Relaxed structures from a DFT study of the reaction Si-O + HF → Si-F + H-O of one molecule with one Si-O bond in organosilicate glass (SiCOH) with CH2 as a quarter of its bridges (modelled as Si32C16O48H32)

They can include metastable forms, forms that only their symmetry keeps from distorting, and reference structures, such as a clean host or a free molecule. Many lattices were held, and may come from another functional. Learned potentials proposed many of the starting structures, and made any amorphous part.

A cell of the film with the gas or its products, at a minimum along the reaction's path (16 C, 1 F, 33 H, 48 O and 32 Si atoms), relaxed in r2SCAN+rVV10:
130
Lattice="12.08 0.0068 0.0927 0.0092 11.5785 -0.2185 0.0942 -0.2168 11.8765" pbc="T T T"
O 8.831 7.138 0.029
O 8.518 0.632 0.178
H 10.258 3.94 0.341
O 2.39 2.053 0.376
H 1.301 9.553 0.389
C 6.629 5.476 0.455
Si 8.485 5.644 0.652
O 11.217 8.031 0.7
H 3.877 6.724 0.756
Si 3.263 0.837 1.009
Si 1.518 3.285 0.978
O 4.734 1.358 1.378
C 1.476 9.327 1.439
H 2.505 8.96 1.528
Si 8.265 1.033 1.747
Si 11.406 1.459 1.666
O 7.151 2.234 1.719
O 1.076 6.544 1.814
C 4.009 6.478 1.821
Si 0.272 7.977 1.796
O 0.32 2.704 1.895
O 2.42 4.228 1.889
H 6.858 10.669 1.898
Si 5.544 5.41 1.972
O 11.997 0.063 2.244
O 5.178 3.843 2.294
H 4.238 7.427 2.325
O 2.554 0.292 2.364
Si 5.655 2.3 2.361
Si 2.406 5.764 2.385
C 9.102 5.784 2.425
H 9.669 6.723 2.425
Si 1.289 10.881 2.388
C 9.796 1.775 2.465
H 9.625 2.858 2.485
C 7.602 11.189 2.524
H 9.837 5.004 2.665
H 8.4 10.459 2.72
O 6.365 6.008 3.266
H 9.897 1.464 3.515
H 10.688 8.925 3.451
C 11.578 8.288 3.56
Si 7.889 5.852 3.825
O 2.264 5.625 4.001
H 11.253 7.345 4.021
O 1.168 10.57 3.982
C 5.67 1.606 4.077
H 4.807 10.2 4.136
Si 6.742 0.083 4.346
H 4.644 1.392 4.408
O 8.033 4.408 4.614
O 2.099 8.187 4.565
Si 0.733 9.117 4.594
H 6.228 9.284 4.584
H 6.039 2.403 4.737
H 7.935 8.182 4.674
C 5.712 10.235 4.767
C 8.182 7.198 5.089
Si 2.2 6.685 5.194
H 9.269 7.224 5.28
O 7.953 0.374 5.455
O 0.873 6.479 6.111
O 3.506 6.513 6.11
H 0.541 1.854 6.231
Si 8.328 4.131 6.179
C 0.161 9.249 6.344
H 0.797 3.591 6.434
O 9.94 4.022 6.427
H 11.227 9.674 6.477
Si 5.067 10.237 6.491
O 7.662 2.717 6.619
Si 8.349 1.25 6.748
Si 7.461 6.902 6.787
O 4.049 8.997 6.767
O 9.954 1.465 6.919
C 0.415 2.69 6.931
O 5.869 7.144 6.92
H 0.83 9.939 6.878
O 4.254 0.054 6.969
O 7.674 5.303 7.058
Si 4.322 7.442 7.144
Si 0.248 7.58 7.151
Si 10.689 2.883 7.337
O 10.873 7.011 7.616
H 8.499 8.912 7.704
O 6.208 10.149 7.68
O 7.867 0.561 8.117
C 8.273 7.918 8.104
O 2.885 1.84 8.253
O 1.222 7.687 8.438
Si 3.85 0.569 8.465
Si 1.392 2.433 8.476
O 3.802 7.136 8.653
Si 6.777 11.28 8.712
Si 9.753 7.112 8.788
O 10.354 3.225 8.912
H 7.53 8.046 8.901
O 3.019 10.939 8.948
H 10.589 10.396 9
O 1.647 3.903 9.117
H 9.953 0.457 9.193
H 5.777 1.868 9.303
O 9.288 5.63 9.257
C 5.401 0.847 9.456
O 0.574 1.441 9.475
Si 2.431 7.432 9.473
C 10.372 11.263 9.637
O 7.599 10.524 9.937
Si 10.197 4.485 9.953
O 10.466 7.907 10.026
O 11.644 5.235 10.112
Si 1.099 4.838 10.307
O 2.035 6.165 10.416
O 2.632 8.76 10.379
Si 2.506 10.374 10.365
H 5.179 0.746 10.524
Si 11.923 0.386 10.555
O 0.946 10.785 10.575
H 6.654 9.335 10.685
Si 9.008 10.811 10.806
F 6.083 8.669 11.054
H 8.83 3.186 11.523
C 9.502 4.051 11.603
Si 10.046 8.026 11.591
O 3.416 11.016 11.555
O 1.061 3.966 11.651
H 6.494 4.381 11.713
H 6.433 6.141 11.74
O 9.38 9.511 11.722
O 11.492 1.149 11.919

A cell of the film with the gas or its products, at a minimum along the reaction's path (16 C, 1 F, 33 H, 48 O and 32 Si atoms), relaxed in r2SCAN+rVV10:
130
Lattice="12.08 0.0068 0.0927 0.0092 11.5785 -0.2185 0.0942 -0.2168 11.8765" pbc="T T T"
O 11.36 1.367 0.07
H 6.666 6.753 0.117
O 2.438 2.024 0.32
O 10.156 9.708 0.257
O 8.673 0.352 0.377
H 10.422 3.98 0.439
O 9.308 7.158 0.437
O 11.865 7.742 0.445
C 6.859 5.735 0.487
H 2.236 9.194 0.494
H 3.829 6.466 0.705
Si 3.411 0.839 0.867
Si 8.697 5.686 0.855
Si 1.603 3.239 1
O 4.888 1.416 1.156
C 1.938 9.149 1.539
Si 11.548 1.33 1.683
Si 0.631 7.855 1.743
O 7.362 2.089 1.796
C 4.091 6.34 1.768
O 0.25 11.529 1.769
Si 8.416 0.839 1.908
O 0.389 2.64 1.888
Si 5.702 5.44 1.911
O 2.569 4.042 1.987
O 1.26 6.37 1.988
H 6.947 10.536 2.005
O 5.472 3.837 2.133
H 2.826 8.818 2.096
Si 5.802 2.258 2.242
H 4.281 7.345 2.161
O 2.839 0.217 2.261
Si 1.586 10.784 2.306
Si 2.585 5.576 2.493
C 9.997 1.456 2.66
C 9.1 5.458 2.672
C 7.632 11.068 2.685
H 9.358 4.401 2.813
H 9.854 2.511 2.922
H 10.028 6.011 2.862
H 8.382 10.329 3.001
H 10.947 9.081 3.073
O 6.378 6.108 3.253
C 11.712 8.338 3.34
H 10.172 0.934 3.612
H 11.204 7.472 3.782
C 5.58 1.56 3.946
H 4.712 10.125 3.895
O 1.392 10.485 3.907
Si 7.812 5.796 3.962
H 4.519 1.35 4.137
O 2.469 5.445 4.111
Si 6.603 0.037 4.365
O 2.126 8.025 4.533
Si 0.828 9.054 4.489
H 5.867 2.359 4.645
H 6.083 9.239 4.556
C 5.516 10.175 4.647
O 7.607 4.382 4.793
H 8.033 8.119 4.802
Si 2.221 6.557 5.235
C 8.191 7.117 5.223
H 9.269 7.051 5.447
O 7.667 0.374 5.605
H 0.27 2.512 6.115
O 0.825 6.383 6.07
O 3.47 6.43 6.242
C 0.137 9.172 6.206
H 11.191 9.566 6.263
Si 4.708 10.248 6.285
Si 7.896 4.147 6.362
O 3.753 -0.01 6.575
O 9.505 4.122 6.589
O 3.779 8.98 6.696
O 7.305 2.7 6.802
H 0.24 4.148 6.774
H 0.74 9.889 6.78
Si 8.081 1.263 6.881
Si 7.363 6.948 6.893
O 5.819 7.443 6.879
O 9.675 1.546 6.991
C 12.09 3.106 7.096
Si 0.212 7.531 7.083
O 7.266 5.342 7.239
Si 4.25 7.498 7.159
Si 10.32 2.995 7.441
O 5.798 10.417 7.51
O 2.268 1.735 7.705
O 10.849 7.007 7.667
H 8.419 8.931 7.821
Si 3.393 0.654 8.017
H 5.227 2.245 8.114
C 8.238 7.917 8.202
O 7.648 0.55 8.277
O 1.236 7.67 8.33
Si 1.064 2.542 8.394
Si 6.167 0.069 8.71
C 4.912 1.395 8.73
O 3.831 7.216 8.702
O 2.888 11.038 8.782
Si 9.752 7.14 8.874
O 10.029 3.219 9.038
H 7.541 8.021 9.042
H 10.541 10.36 9.028
O 1.718 3.807 9.192
O 0.31 1.54 9.431
O 9.269 5.686 9.415
Si 2.394 7.468 9.43
H 9.666 0.307 9.474
H 4.75 1.752 9.754
C 10.308 11.143 9.758
F 6.226 11.063 9.982
Si 10.143 4.483 10.068
O 11.668 5.089 10.075
O 10.521 7.898 10.098
Si 2.466 10.47 10.233
Si 1.139 4.806 10.33
O 2.553 8.847 10.269
O 2.013 6.183 10.355
Si 11.826 0.415 10.549
O 0.943 10.903 10.533
H 7.26 9.876 10.551
O 8.094 9.459 10.803
Si 9.328 10.457 11.178
O 3.484 11.062 11.362
H 6.718 4.841 11.532
O 1.187 4.04 11.742
Si 10.519 7.938 11.726
H 8.929 3.222 11.779
C 9.614 4.08 11.773

A cell of the film after the reaction (16 C, 1 F, 33 H, 48 O and 32 Si atoms), relaxed in r2SCAN+rVV10:
130
Lattice="12.08 0.0068 0.0927 0.0092 11.5785 -0.2185 0.0942 -0.2168 11.8765" pbc="T T T"
H 6.547 6.453 -0.059
O 11.401 1.371 0.109
O 2.388 2.004 0.336
O 9.05 7.185 0.292
H 1.348 9.455 0.31
O 10.141 9.677 0.251
O 8.702 0.366 0.387
H 10.491 4.081 0.455
C 6.804 5.539 0.495
O 11.613 7.531 0.58
Si 8.643 5.671 0.817
H 3.861 6.502 0.757
Si 3.365 0.825 0.888
Si 1.589 3.251 1.003
O 4.815 1.428 1.228
H 2.666 8.904 1.327
C 1.616 9.222 1.341
Si 11.509 1.404 1.73
O 7.288 2.074 1.771
C 4.103 6.359 1.821
Si 0.501 7.805 1.774
Si 8.395 0.873 1.903
O 0.378 2.697 1.922
O 2.584 4.064 1.952
Si 5.685 5.405 1.971
O 1.276 6.394 1.999
H 7.015 10.508 2.005
O 0.128 0.024 2.145
O 2.761 0.164 2.247
H 4.288 7.355 2.244
Si 5.757 2.24 2.305
O 5.418 3.821 2.283
Si 1.479 10.779 2.314
Si 2.588 5.583 2.503
C 9.927 1.622 2.631
C 9.153 5.645 2.626
H 9.732 2.697 2.723
H 9.856 6.483 2.708
C 7.676 11.069 2.687
H 9.746 4.75 2.851
H 8.462 10.366 2.995
H 10.886 8.984 3.232
O 6.409 6.11 3.269
C 11.692 8.265 3.439
H 10.081 1.25 3.654
Si 7.864 5.825 3.943
H 11.248 7.386 3.924
H 4.759 10.068 3.909
O 1.409 10.429 3.907
C 5.594 1.505 3.998
O 2.455 5.409 4.117
H 4.54 1.278 4.207
Si 6.642 -0.008 4.379
O 2.158 7.991 4.534
Si 0.857 9.012 4.516
H 6.125 9.189 4.586
H 5.88 2.299 4.703
O 7.738 4.38 4.735
C 5.56 10.127 4.664
H 8.051 8.134 4.817
Si 2.238 6.525 5.244
C 8.215 7.129 5.228
H 9.293 7.073 5.456
O 7.722 0.319 5.609
H 0.327 2.55 6.14
O 0.846 6.37 6.089
O 3.492 6.397 6.244
C 0.197 9.165 6.239
Si 7.965 4.128 6.314
H 11.262 9.587 6.301
Si 4.739 10.218 6.297
O 3.772 -0.046 6.567
O 9.562 4.104 6.598
O 7.362 2.678 6.727
O 3.809 8.952 6.715
H 0.25 4.169 6.832
H 0.826 9.865 6.805
Si 8.131 1.241 6.862
Si 7.383 6.923 6.887
O 5.837 7.405 6.885
O 9.725 1.521 6.984
C 12.128 3.116 7.134
Si 0.238 7.52 7.102
O 7.298 5.307 7.185
Si 4.27 7.463 7.166
Si 10.358 2.97 7.456
O 5.825 10.414 7.523
O 2.282 1.71 7.698
O 10.863 7.011 7.66
H 8.407 8.901 7.848
Si 3.421 0.641 8.001
H 5.243 2.243 8.031
C 8.24 7.879 8.213
O 7.679 0.562 8.269
Si 1.114 2.546 8.416
O 1.254 7.644 8.355
Si 6.193 0.089 8.697
C 4.939 1.412 8.678
O 3.849 7.176 8.709
O 2.934 11.036 8.788
Si 9.764 7.113 8.866
O 10.036 3.172 9.051
H 7.546 7.963 9.057
H 10.603 10.376 9.056
O 1.799 3.803 9.207
O 9.296 5.646 9.38
Si 2.421 7.455 9.444
H 9.723 0.323 9.488
O 0.365 1.567 9.479
H 4.782 1.803 9.69
C 10.364 11.164 9.78
O 11.704 5.05 10.01
F 6.236 11.125 9.985
Si 10.174 4.457 10.052
O 10.527 7.862 10.102
Si 2.512 10.465 10.236
Si 1.167 4.798 10.323
O 2.596 8.843 10.262
O 2.021 6.187 10.386
H 7.279 9.945 10.524
O 0.988 10.909 10.542
Si 11.875 0.434 10.582
O 8.118 9.516 10.74
Si 9.355 10.478 11.177
O 3.515 11.063 11.371
O 1.166 4.037 11.737
H 6.697 4.483 11.693
Si 10.389 7.889 11.724
H 9.041 3.194 11.808
C 9.665 4.098 11.777

A cell of the film with the gas or its products, at a minimum along the reaction's path (16 C, 1 F, 33 H, 48 O and 32 Si atoms), relaxed in r2SCAN+rVV10:
130
Lattice="12.08 0.0068 0.0927 0.0092 11.5785 -0.2185 0.0942 -0.2168 11.8765" pbc="T T T"
O 8.834 7.141 0.016
O 8.56 0.629 0.175
H 10.271 3.926 0.338
O 2.415 2.043 0.373
H 1.315 9.537 0.382
C 6.648 5.457 0.468
Si 8.506 5.641 0.642
O 11.229 8.001 0.716
H 3.892 6.701 0.771
Si 3.295 0.833 1.005
Si 1.545 3.274 0.979
O 4.761 1.362 1.381
C 1.495 9.312 1.432
H 2.523 8.941 1.518
Si 8.298 1.024 1.737
Si 11.436 1.45 1.667
O 7.184 2.227 1.725
O 1.101 6.53 1.825
C 4.031 6.463 1.837
Si 0.293 7.962 1.802
O 0.351 2.694 1.903
O 2.452 4.214 1.89
H 6.88 10.671 1.872
Si 5.571 5.399 1.987
O 12.027 0.054 2.247
O 5.216 3.836 2.33
H 4.253 7.414 2.341
O 2.587 0.277 2.356
Si 5.689 2.289 2.37
Si 2.427 5.745 2.396
C 9.13 5.798 2.415
H 9.691 6.741 2.407
Si 1.32 10.87 2.381
C 9.826 1.764 2.467
H 9.656 2.847 2.49
C 7.629 11.174 2.504
H 9.87 5.024 2.658
H 8.423 10.435 2.685
O 6.394 6.022 3.272
H 9.925 1.448 3.515
H 10.725 8.926 3.462
C 11.61 8.281 3.57
Si 7.921 5.862 3.817
O 2.282 5.602 4.012
H 11.281 7.343 4.035
O 1.214 10.558 3.976
C 5.699 1.575 4.078
H 4.852 10.175 4.136
Si 6.784 0.059 4.333
H 4.673 1.344 4.395
O 8.069 4.417 4.601
O 2.137 8.17 4.564
Si 0.776 9.109 4.593
H 6.275 9.26 4.581
H 7.989 8.174 4.736
H 6.051 2.366 4.754
C 5.759 10.211 4.764
C 8.222 7.172 5.116
Si 2.228 6.67 5.199
H 9.308 7.181 5.313
O 8.011 0.351 5.423
Si 8.381 4.1 6.147
O 0.903 6.478 6.121
O 3.533 6.489 6.117
H 0.591 1.853 6.228
C 0.217 9.257 6.345
H 0.836 3.589 6.444
O 9.986 4.011 6.413
H 11.291 9.698 6.484
Si 5.116 10.218 6.491
O 7.706 2.693 6.565
Si 8.391 1.225 6.724
Si 7.492 6.875 6.807
O 4.107 8.966 6.758
O 9.995 1.454 6.901
C 0.456 2.683 6.934
O 5.898 7.073 6.95
H 0.901 9.939 6.87
O 4.29 0.026 6.963
O 7.706 5.25 7.081
Si 4.354 7.414 7.149
Si 0.287 7.591 7.154
Si 10.729 2.866 7.332
O 10.905 7.035 7.611
H 8.525 8.886 7.687
O 6.253 10.125 7.676
O 7.892 0.545 8.08
C 8.303 7.901 8.113
O 2.923 1.817 8.243
O 1.254 7.691 8.445
Si 3.897 0.552 8.461
Si 1.437 2.418 8.478
H 7.262 4.5 8.567
O 3.833 7.126 8.663
Si 6.826 11.26 8.714
Si 9.797 7.115 8.793
O 10.381 3.214 8.901
H 7.571 8.064 8.913
O 3.059 10.922 8.945
H 10.632 10.387 9.004
O 1.696 3.887 9.126
H 9.988 0.445 9.197
O 9.334 5.627 9.236
H 5.829 1.851 9.289
F 7.024 3.942 9.302
C 5.446 0.832 9.443
O 0.615 1.432 9.479
Si 2.458 7.424 9.48
C 10.412 11.254 9.642
Si 10.222 4.469 9.945
O 7.663 10.53 9.911
O 10.505 7.898 10.037
O 11.676 5.213 10.099
Si 1.13 4.822 10.307
O 2.057 6.157 10.419
O 2.679 8.751 10.387
Si 2.542 10.368 10.363
H 5.228 0.737 10.513
Si 11.957 0.377 10.556
O 0.983 10.775 10.578
Si 9.029 10.801 10.796
H 8.836 3.197 11.498
C 9.523 4.049 11.596
Si 10.068 8.024 11.598
O 3.454 11.007 11.554
O 1.086 3.961 11.657
H 6.526 4.359 11.726
H 6.439 6.103 11.735
O 9.421 9.511 11.731
O 11.536 1.145 11.921

A cell of the film after the reaction (16 C, 1 F, 33 H, 48 O and 32 Si atoms), relaxed in r2SCAN+rVV10:
130
Lattice="12.08 0.0068 0.0927 0.0092 11.5785 -0.2185 0.0942 -0.2168 11.8765" pbc="T T T"
O 8.845 7.105 -0.01
H 9.056 3.336 0.138
O 8.536 0.584 0.204
O 2.383 2.056 0.321
H 1.311 9.536 0.372
H 10.555 4.253 0.462
C 6.712 5.375 0.477
Si 8.559 5.631 0.705
H 3.904 6.613 0.66
O 11.221 8.008 0.723
Si 1.495 3.286 0.915
Si 3.253 0.846 0.966
O 4.729 1.355 1.337
C 1.49 9.325 1.423
H 2.521 8.964 1.517
Si 11.404 1.452 1.637
O 7.154 2.196 1.739
C 4.044 6.434 1.737
Si 8.271 0.997 1.761
O 2.408 4.22 1.832
O 1.109 6.543 1.792
Si 0.299 7.969 1.791
O 0.323 2.692 1.863
H 6.856 10.645 1.892
Si 5.572 5.365 1.956
O 11.995 0.052 2.215
H 4.27 7.41 2.187
O 2.55 0.313 2.328
O 5.18 3.815 2.305
Si 2.437 5.749 2.336
Si 5.646 2.267 2.35
Si 1.296 10.891 2.355
C 9.805 1.747 2.473
H 9.63 2.829 2.52
C 9.105 5.911 2.487
H 9.567 6.906 2.467
C 7.59 11.156 2.535
H 8.381 10.42 2.742
H 9.914 5.219 2.759
O 6.348 5.995 3.269
H 9.934 1.41 3.511
H 10.738 8.919 3.454
C 11.626 8.278 3.558
Si 7.866 5.903 3.852
O 2.333 5.648 3.96
H 11.306 7.34 4.031
O 1.2 10.584 3.952
C 5.63 1.568 4.062
H 4.732 10.228 4.17
Si 6.709 0.055 4.344
H 4.601 1.351 4.379
H 6.133 9.252 4.54
O 2.162 8.214 4.556
Si 0.783 9.131 4.565
H 5.989 2.366 4.728
O 8.058 4.479 4.66
H 7.8 8.227 4.735
C 5.662 10.217 4.766
C 8.108 7.251 5.124
Si 2.269 6.7 5.16
H 9.2 7.33 5.276
O 7.911 0.362 5.45
O 0.937 6.501 6.078
O 3.57 6.504 6.082
H 0.616 1.649 6.205
Si 8.402 4.118 6.19
H 0.891 3.393 6.301
C 0.154 9.27 6.29
O 10.002 3.981 6.446
H 11.205 9.656 6.365
Si 5.077 10.217 6.513
O 7.684 2.727 6.584
Si 8.344 1.242 6.731
O 9.957 1.418 6.848
C 0.483 2.531 6.843
Si 7.475 6.927 6.836
O 4.101 8.949 6.827
H 0.768 9.981 6.858
O 4.248 0.023 6.991
O 7.823 5.324 7.138
O 5.889 7.043 7.086
Si 0.29 7.611 7.09
Si 4.33 7.391 7.196
Si 10.773 2.785 7.292
O 10.931 6.997 7.58
H 8.586 8.919 7.681
O 6.25 10.137 7.663
O 7.862 0.574 8.101
C 8.352 7.942 8.121
O 2.926 1.857 8.297
Si 1.394 2.389 8.45
O 1.237 7.797 8.378
Si 3.859 0.557 8.489
H 8.508 5.354 8.604
O 3.745 7.052 8.673
Si 6.803 11.268 8.718
Si 9.866 7.158 8.772
O 10.606 3.117 8.871
H 7.652 8.139 8.942
H 10.559 10.424 8.944
O 3.009 10.919 8.946
O 1.514 3.889 9.055
H 9.936 0.487 9.234
O 9.274 5.632 9.19
H 5.792 1.836 9.342
O 0.628 1.353 9.446
C 5.413 0.812 9.471
Si 2.363 7.409 9.463
C 10.366 11.259 9.63
F 8.397 3.561 9.651
O 7.629 10.523 9.914
Si 9.958 4.187 9.971
O 10.555 7.857 10.044
O 11.423 5.144 10.082
Si 0.892 4.809 10.235
O 1.823 6.159 10.34
O 2.642 8.723 10.38
Si 2.492 10.342 10.356
Si 11.928 0.35 10.536
H 5.202 0.689 10.539
O 0.928 10.726 10.576
Si 8.999 10.786 10.794
O 3.405 10.996 11.541
O 1.005 3.957 11.6
Si 10.071 7.999 11.597
H 6.493 5.966 11.678
O 9.398 9.472 11.693
C 9.689 4.052 11.81
H 6.654 4.224 11.795
O 11.502 1.134 11.892

A cell of the film with the gas or its products, at a minimum along the reaction's path (16 C, 1 F, 33 H, 48 O and 32 Si atoms), relaxed in r2SCAN+rVV10:
130
Lattice="11.8382 0.1619 0.2626 0.1612 11.999 0.07 0.2624 0.0721 12.0268" pbc="T T T"
O 8.068 4.089 0.433
H 9.909 10.029 0.685
O 4.785 1.427 0.784
H 1.387 0.858 0.854
O 8.367 6.628 0.895
O 2.437 9.777 0.958
H 7.439 11.531 1.014
H 4.078 3.853 1.324
Si 8.569 8.128 1.516
Si 5.92 9.693 1.517
Si 8.05 5.204 1.613
H 7.28 2.499 1.669
C 6.699 11.348 1.802
O 7.082 8.641 1.932
Si 5.611 0.9 2.101
H 1.054 4.817 2.115
O 6.589 5.151 2.31
C 4.056 4.064 2.401
H 10.288 4.803 2.425
H 3.877 5.149 2.495
H 2.389 7.374 2.467
O 4.62 9.474 2.463
Si 3.002 9.65 2.465
C 6.686 2.308 2.569
H 7.289 11.169 2.718
H 0.232 3.412 2.81
O 2.339 1.686 2.862
C 9.328 4.972 2.936
H 10.6 8.296 2.879
C 1.01 4.161 2.994
Si 5.803 3.887 3.055
C 9.553 8.047 3.106
H 1.077 8.375 3.066
Si 2.621 3.269 3.24
C 2.157 8.194 3.163
O 2.604 11.028 3.224
O 4.622 0.556 3.368
H 7.387 2.026 3.361
H 9.135 4.069 3.531
Si 3.027 0.44 3.68
H 9.193 8.848 3.767
Si 9.658 6.438 4.054
Si 0.621 5.148 4.497
O 11.206 6.32 4.567
O 3.006 3.295 4.835
C 6.001 4.136 4.901
O 1.921 6.035 4.881
Si 2.443 7.564 4.852
H 6.965 4.668 4.968
H 6.896 0.793 5.065
H 5.243 4.859 5.241
O 4.024 7.551 5.226
O 8.716 6.415 5.407
C 2.657 0.596 5.465
H 1.577 0.431 5.586
H 8.24 1.831 5.562
O 0.308 4.152 5.747
H 8.98 10.767 5.791
C 7.279 1.408 5.892
O 1.674 8.463 5.95
Si 3.113 2.259 6.089
O 6.46 7.504 6.076
H 3.316 11.793 6.083
Si 6.12 2.822 6.217
Si 4.965 7.965 6.458
O 4.638 2.278 6.642
Si 7.898 7.054 6.641
O 4.877 9.55 6.749
C 9.142 11.05 6.843
H 10.026 11.71 6.832
O 2.096 2.83 7.226
Si 0.968 3.994 7.213
O 11.129 9.021 7.187
Si 7.594 0.202 7.268
O 8.622 8.324 7.304
Si 0.864 8.862 7.278
O 6.78 3.525 7.539
O 6.328 11.478 7.622
O 1.662 5.38 7.695
Si 9.669 9.5 7.71
O 1.295 10.383 7.666
O 4.503 7.239 7.817
O 7.692 5.983 7.881
Si 5.095 10.546 8.016
O 3.722 11.358 8.263
O 11.621 3.815 8.521
O 1.198 7.821 8.483
Si 6.896 4.715 8.587
O 8.036 0.909 8.677
Si 2.201 11.096 8.817
H 8.96 6.404 8.911
Si 1.578 6.325 9.019
O 5.41 5.143 9.069
O 1.463 0.567 9.15
Si 4.581 6.518 9.256
F 9.78 6.624 9.342
O 9.799 9.708 9.323
H 3.841 2.248 9.399
O 5.413 9.757 9.38
O 3.057 6.304 9.728
O 7.748 4.273 9.871
Si 11.655 4.073 10.133
Si 7.664 0.733 10.24
H 2.826 9.13 10.157
C 0.422 5.621 10.278
C 2.174 10 10.283
C 3.536 2.125 10.448
O 5.365 7.386 10.373
O 7.629 8.773 10.356
H 1.151 9.619 10.403
O 6.068 0.763 10.457
Si 1.771 1.513 10.476
O 0.81 2.814 10.516
Si 6.029 8.847 10.553
O 10.189 3.786 10.707
H 11.383 6.422 10.661
Si 8.886 9.762 10.667
H 3.568 3.125 10.902
O 8.39 11.311 10.864
Si 8.643 3.551 11.007
O 8.327 1.959 11.067
H 0.956 5.585 11.236
Si 4.698 0.987 11.303
O 4.157 11.533 11.545
Si 2.655 10.929 11.778
H 0.347 0.164 11.94
C 1.416 0.416 11.939
H 10.572 8.574 11.944
O 5.733 9.421 12.02
C 9.725 9.219 12.231

A cell of the film with the gas or its products, at a minimum along the reaction's path (16 C, 1 F, 33 H, 48 O and 32 Si atoms), relaxed in r2SCAN+rVV10:
130
Lattice="11.8382 0.1619 0.2626 0.1612 11.999 0.07 0.2624 0.0721 12.0268" pbc="T T T"
O 8.108 4.078 0.469
H 9.862 10.042 0.732
O 4.8 1.431 0.812
H 1.36 0.87 0.915
O 8.362 6.621 0.942
O 2.42 9.764 0.967
H 7.454 11.535 1.068
H 4.098 3.863 1.371
Si 8.056 5.188 1.65
Si 8.567 8.117 1.571
Si 5.933 9.698 1.573
H 7.278 2.499 1.722
C 6.711 11.352 1.854
O 7.092 8.644 2.009
Si 5.611 0.901 2.136
H 1.09 4.877 2.16
O 6.598 5.135 2.349
C 4.064 4.07 2.448
H 10.298 4.825 2.48
H 3.891 5.156 2.543
H 2.482 7.351 2.483
O 4.616 9.49 2.498
Si 2.997 9.649 2.472
C 6.683 2.304 2.621
H 0.24 3.458 2.796
H 10.666 8.108 2.806
H 7.295 11.184 2.775
O 2.32 1.703 2.881
C 1.013 4.201 3.021
C 9.329 4.959 2.983
H 1.105 8.305 3.02
Si 5.808 3.884 3.114
C 9.617 7.993 3.123
C 2.187 8.167 3.16
O 2.576 11.032 3.21
Si 2.621 3.277 3.275
O 4.597 0.554 3.382
H 7.385 2.014 3.409
H 9.152 4.04 3.558
Si 3.001 0.438 3.681
H 9.411 8.854 3.775
Si 9.602 6.414 4.121
Si 0.615 5.116 4.562
O 11.104 6.224 4.808
O 3.008 3.281 4.868
O 1.855 6.078 4.941
Si 2.425 7.592 4.874
C 6.011 4.139 4.962
H 6.971 4.678 5.032
H 6.939 0.823 5.093
H 5.249 4.859 5.304
O 3.991 7.554 5.297
O 8.609 6.459 5.42
C 2.631 0.571 5.465
H 1.548 0.43 5.587
H 8.282 1.835 5.646
O 0.378 4.053 5.765
H 8.933 10.722 5.849
C 7.308 1.419 5.941
O 1.629 8.556 5.894
Si 3.131 2.214 6.1
H 3.276 11.749 6.069
O 6.441 7.657 6.151
Si 6.13 2.813 6.272
H 10.797 6.328 6.543
Si 4.917 7.995 6.536
O 4.66 2.196 6.618
Si 7.84 7.071 6.718
O 4.722 9.568 6.852
C 9.107 11.03 6.893
H 9.991 11.688 6.857
Si 1.016 3.924 7.248
O 11.133 9.097 7.221
Si 7.57 0.19 7.303
O 2.159 2.779 7.272
Si 0.875 8.924 7.266
O 8.646 8.29 7.384
F 10.704 6.261 7.488
O 6.694 3.488 7.646
O 6.298 11.462 7.625
O 1.698 5.322 7.708
O 1.316 10.436 7.679
Si 9.657 9.494 7.765
O 7.531 5.962 7.854
O 4.484 7.203 7.87
Si 5.045 10.583 8.081
O 1.257 7.837 8.414
O 3.708 11.449 8.355
O 11.676 3.689 8.538
Si 6.835 4.726 8.647
O 8.009 0.89 8.715
Si 2.174 11.161 8.861
Si 1.546 6.33 8.976
O 1.412 0.619 9.214
O 5.355 5.132 9.191
Si 4.524 6.511 9.325
H 3.817 2.258 9.448
O 9.795 9.667 9.386
O 5.391 9.795 9.441
O 2.982 6.306 9.774
O 7.713 4.292 9.924
Si 11.631 4.055 10.123
H 11.134 6.408 10.156
H 2.765 9.165 10.171
Si 7.633 0.722 10.274
C 2.125 10.042 10.309
C 12.06 5.853 10.368
O 5.284 7.419 10.431
O 7.599 8.762 10.392
H 1.096 9.675 10.422
O 6.036 0.738 10.479
Si 1.748 1.557 10.543
C 3.522 2.139 10.5
O 0.823 2.896 10.611
Si 5.998 8.858 10.598
O 10.161 3.738 10.673
Si 8.855 9.751 10.713
O 8.368 11.302 10.899
H 3.575 3.138 10.952
Si 8.617 3.542 11.025
O 8.281 1.953 11.103
H 0.486 5.884 11.153
Si 4.68 0.987 11.34
O 4.128 11.542 11.601
Si 2.62 10.946 11.814
H 0.319 0.194 11.991
C 1.389 0.441 11.994
H 10.564 8.598 11.997
O 5.75 9.432 12.075
C 9.699 9.219 12.282
